Relaxed structures from a DFT study of CH3CH(CH3)NCCH3 adsorbed on Ni/Si-terminated NiSi(111)

They can include metastable forms and reference structures, such as a clean host or a free molecule. Learned potentials proposed many of the starting structures, and made any amorphous part.

A slab (C5H10NNi42Si48), relaxed in rev-vdW-DF2 with the first 51 atoms held:
106
Lattice="12.2077 0 0 -3.6401 9.4845 0 0 0 25" pbc="T T F"
Si 10.925 0.632 6
Si 5.643 3.794 6
Si 0.36 6.955 6
Ni 10.224 2.833 6.214
Ni 4.942 5.995 6.214
Ni -0.341 9.156 6.214
Si 5.426 0.475 6.349
Si 0.144 3.637 6.349
Si 7.069 6.798 6.349
Si 1.746 1.488 6.425
Si 8.671 4.65 6.425
Si 3.389 7.811 6.425
Ni 3.874 2.291 6.56
Ni -1.409 5.453 6.56
Ni 5.516 8.614 6.56
Si 8.455 1.331 6.774
Si 3.172 4.492 6.774
Si -2.11 7.654 6.774
Ni 6.365 2.25 7.511
Ni 1.083 5.412 7.511
Ni 8.008 8.573 7.511
Ni -0.119 1.743 7.78
Ni 6.806 4.905 7.78
Ni 1.523 8.066 7.78
Si 9.998 2.662 8.517
Si 4.716 5.824 8.517
Si -0.567 8.985 8.517
Ni 2.372 1.702 8.731
Ni 9.297 4.863 8.731
Ni 4.015 8.025 8.731
Si 6.102 0.357 8.942
Si 4.499 2.505 8.866
Si 0.82 3.518 8.942
Si -0.783 5.667 8.866
Si 7.745 6.68 8.942
Si 6.142 8.828 8.866
Ni 8.229 1.16 9.077
Ni 2.947 4.321 9.077
Ni -2.336 7.483 9.077
Si 0.603 0.2 9.291
Si 7.528 3.361 9.291
Si 2.246 6.522 9.291
Ni 10.721 1.119 10.028
Ni 5.438 4.28 10.028
Ni 0.156 7.441 10.028
Ni 4.236 0.612 10.296
Ni -1.046 3.773 10.296
Ni 5.879 6.934 10.296
Si 2.147 1.531 11.033
Si 9.072 4.692 11.033
Si 3.789 7.854 11.033
Ni 6.72 0.554 11.216
Ni 1.446 3.741 11.24
Ni 8.363 6.865 11.228
Si 8.845 1.317 11.419
Si 3.587 4.51 11.42
Si -1.708 7.655 11.415
Si 5.184 2.365 11.489
Si -0.113 5.537 11.486
Si 6.809 8.678 11.507
Ni 7.321 3.167 11.588
Ni 2.015 6.33 11.591
Ni -3.252 9.478 11.576
Si -0.266 2.221 11.718
Si 6.58 5.391 11.792
Si 1.337 8.554 11.795
Ni 9.79 3.093 12.48
Ni -0.782 9.443 12.532
Ni 4.454 6.31 12.562
Ni 3.298 2.609 12.844
Ni -2.019 5.752 12.845
Ni 4.935 8.969 12.908
Si 6.559 0.301 13.633
Si 1.271 3.431 13.644
Si 8.161 6.573 13.625
Ni 5.766 2.544 13.706
Ni 0.381 5.612 13.759
Ni 7.372 8.819 13.752
Ni -0.351 1.764 13.854
Si 9.627 1.24 14.023
Si 7.881 3.424 13.958
Si 4.186 4.386 14.045
Ni 6.35 5.079 13.985
Si 2.53 6.33 13.954
Si -1.048 7.524 14.011
Ni 1.143 8.169 13.98
Si -2.678 9.389 13.959
Si 4.227 0.912 14.215
Si -1.195 3.985 14.197
Si 5.802 7.264 14.263
C 8.982 2.591 15.361
N 10.165 3.422 15.649
H 7.41 1.417 16.23
H 9.861 6.053 16.536
C 8.252 2.038 16.571
H 0.013 5.045 16.591
C 10.354 3.985 17.002
H 8.444 5.062 16.955
H 0.229 3.355 17.124
H 8.915 1.398 17.178
H 7.835 2.825 17.219
C 9.502 5.246 17.195
C -0.376 4.263 17.265
H 10.026 3.222 17.725
H 9.566 5.597 18.237
H -0.243 4.619 18.297

A slab (C5H10NNi42Si48), relaxed in rev-vdW-DF2 with the first 51 atoms held:
106
Lattice="12.2077 0 0 -3.6401 9.4845 0 0 0 25" pbc="T T F"
Si 10.925 0.632 6
Si 5.643 3.794 6
Si 0.36 6.955 6
Ni 10.224 2.833 6.214
Ni 4.942 5.995 6.214
Ni -0.341 9.156 6.214
Si 5.426 0.475 6.349
Si 0.144 3.637 6.349
Si 7.069 6.798 6.349
Si 1.746 1.488 6.425
Si 8.671 4.65 6.425
Si 3.389 7.811 6.425
Ni 3.874 2.291 6.56
Ni -1.409 5.453 6.56
Ni 5.516 8.614 6.56
Si 8.455 1.331 6.774
Si 3.172 4.492 6.774
Si -2.11 7.654 6.774
Ni 6.365 2.25 7.511
Ni 1.083 5.412 7.511
Ni 8.008 8.573 7.511
Ni -0.119 1.743 7.78
Ni 6.806 4.905 7.78
Ni 1.523 8.066 7.78
Si 9.998 2.662 8.517
Si 4.716 5.824 8.517
Si -0.567 8.985 8.517
Ni 2.372 1.702 8.731
Ni 9.297 4.863 8.731
Ni 4.015 8.025 8.731
Si 6.102 0.357 8.942
Si 4.499 2.505 8.866
Si 0.82 3.518 8.942
Si -0.783 5.667 8.866
Si 7.745 6.68 8.942
Si 6.142 8.828 8.866
Ni 8.229 1.16 9.077
Ni 2.947 4.321 9.077
Ni -2.336 7.483 9.077
Si 0.603 0.2 9.291
Si 7.528 3.361 9.291
Si 2.246 6.522 9.291
Ni 10.721 1.119 10.028
Ni 5.438 4.28 10.028
Ni 0.156 7.441 10.028
Ni 4.236 0.612 10.296
Ni -1.046 3.773 10.296
Ni 5.879 6.934 10.296
Si 2.147 1.531 11.033
Si 9.072 4.692 11.033
Si 3.789 7.854 11.033
Ni 6.729 0.58 11.239
Ni 1.437 3.703 11.232
Ni 8.362 6.877 11.216
Si 8.868 1.347 11.419
Si 3.574 4.496 11.415
Si -1.719 7.637 11.422
Si 5.169 2.376 11.485
Si -0.117 5.518 11.508
Si 6.825 8.688 11.488
Ni 0.398 0.003 11.585
Ni 7.297 3.167 11.59
Ni 2.029 6.318 11.576
Si 1.375 8.547 11.717
Si -0.345 2.228 11.791
Si 6.62 5.392 11.795
Ni 4.501 6.283 12.533
Ni -0.779 9.415 12.484
Ni 9.739 3.145 12.56
Ni 3.263 2.594 12.846
Ni 4.94 8.934 12.848
Ni -1.991 5.802 12.905
Si 6.541 0.265 13.64
Si 1.236 3.41 13.633
Si 8.204 6.622 13.635
Ni 7.415 8.868 13.702
Ni 5.663 2.449 13.756
Ni 0.445 5.656 13.751
Ni 1.275 8.087 13.846
Si 0.971 0.27 13.941
Si 9.469 1.226 14.046
Ni -0.573 1.918 13.985
Si 7.812 3.17 13.952
Si 4.231 4.366 14.014
Ni 6.424 5.009 13.98
Si 2.602 6.237 13.952
Si -0.954 7.555 14.057
Si 4.066 0.84 14.207
Si 5.873 7.239 14.213
Si -1.125 4.102 14.261
C -1.603 8.945 15.375
N 3.199 0.316 15.665
H 8.935 7.905 16.234
H 5.378 1.763 16.611
C -2.416 8.503 16.578
H 1.908 8.669 16.72
C 3.748 0.368 17.035
H 3.837 2.546 17.048
H 0.484 7.696 17.148
H -2.823 9.364 17.135
C 4.488 1.685 17.258
H -1.831 7.879 17.274
C 1.002 8.646 17.348
H 2.89 0.352 17.725
H 4.829 1.749 18.302
H 1.31 8.658 18.405

A slab (C5H10NNi42Si48), relaxed in rev-vdW-DF2 with the first 51 atoms held:
106
Lattice="12.2077 0 0 -3.6401 9.4845 0 0 0 25" pbc="T T F"
Si 10.925 0.632 6
Si 5.643 3.794 6
Si 0.36 6.955 6
Ni 10.224 2.833 6.214
Ni 4.942 5.995 6.214
Ni -0.341 9.156 6.214
Si 5.426 0.475 6.349
Si 0.144 3.637 6.349
Si 7.069 6.798 6.349
Si 1.746 1.488 6.425
Si 8.671 4.65 6.425
Si 3.389 7.811 6.425
Ni 3.874 2.291 6.56
Ni -1.409 5.453 6.56
Ni 5.516 8.614 6.56
Si 8.455 1.331 6.774
Si 3.172 4.492 6.774
Si -2.11 7.654 6.774
Ni 6.365 2.25 7.511
Ni 1.083 5.412 7.511
Ni 8.008 8.573 7.511
Ni -0.119 1.743 7.78
Ni 6.806 4.905 7.78
Ni 1.523 8.066 7.78
Si 9.998 2.662 8.517
Si 4.716 5.824 8.517
Si -0.567 8.985 8.517
Ni 2.372 1.702 8.731
Ni 9.297 4.863 8.731
Ni 4.015 8.025 8.731
Si 6.102 0.357 8.942
Si 4.499 2.505 8.866
Si 0.82 3.518 8.942
Si -0.783 5.667 8.866
Si 7.745 6.68 8.942
Si 6.142 8.828 8.866
Ni 8.229 1.16 9.077
Ni 2.947 4.321 9.077
Ni -2.336 7.483 9.077
Si 0.603 0.2 9.291
Si 7.528 3.361 9.291
Si 2.246 6.522 9.291
Ni 10.721 1.119 10.028
Ni 5.438 4.28 10.028
Ni 0.156 7.441 10.028
Ni 4.236 0.612 10.296
Ni -1.046 3.773 10.296
Ni 5.879 6.934 10.296
Si 2.147 1.531 11.033
Si 9.072 4.692 11.033
Si 3.789 7.854 11.033
Ni 6.735 0.559 11.214
Ni 1.437 3.729 11.239
Ni 8.351 6.891 11.271
Si 8.867 1.361 11.406
Si 3.569 4.495 11.402
Si -1.709 7.649 11.419
Si 5.181 2.364 11.474
Si -0.096 5.529 11.51
Si 6.813 8.708 11.463
Ni 0.378 0.004 11.588
Ni 7.31 3.168 11.576
Ni 2.042 6.35 11.596
Si -0.313 2.228 11.792
Si 6.623 5.379 11.764
Si 1.325 8.559 11.778
Ni -0.806 9.442 12.534
Ni 9.784 3.147 12.553
Ni 4.468 6.276 12.56
Ni 3.296 2.568 12.824
Ni 4.922 8.95 12.812
Ni -1.977 5.768 12.882
Si 6.556 0.282 13.608
Si 1.303 3.432 13.636
Ni 5.736 2.5 13.704
Ni 0.522 5.688 13.749
Si 8.156 6.571 13.667
Ni 7.335 8.797 13.716
Si 0.917 0 13.941
Si 7.867 3.186 13.935
Ni 6.422 4.992 13.937
Si 9.513 1.23 13.991
Ni -0.486 1.845 13.983
Si 4.218 4.325 13.968
Ni 1.131 8.191 13.952
Si 2.69 6.42 14.076
Si -1.056 7.552 14.053
Si 4.195 0.891 14.234
Si -1.034 4.073 14.242
Si 5.714 7.249 14.213
C 3.505 6.835 15.748
N 4.78 7.198 15.826
H 7.499 7.639 16.526
H 9.537 0.125 16.672
H 1.637 6.378 16.687
H 6.946 6.004 16.986
C 2.655 6.672 16.976
C 5.405 7.544 17.137
C 6.854 7.075 17.218
H 4.235 9.389 17.277
C 5.276 9.048 17.386
H 3.067 5.892 17.64
H 2.589 7.606 17.556
H 4.834 7.003 17.906
H 7.227 7.246 18.238
H 5.619 9.289 18.403
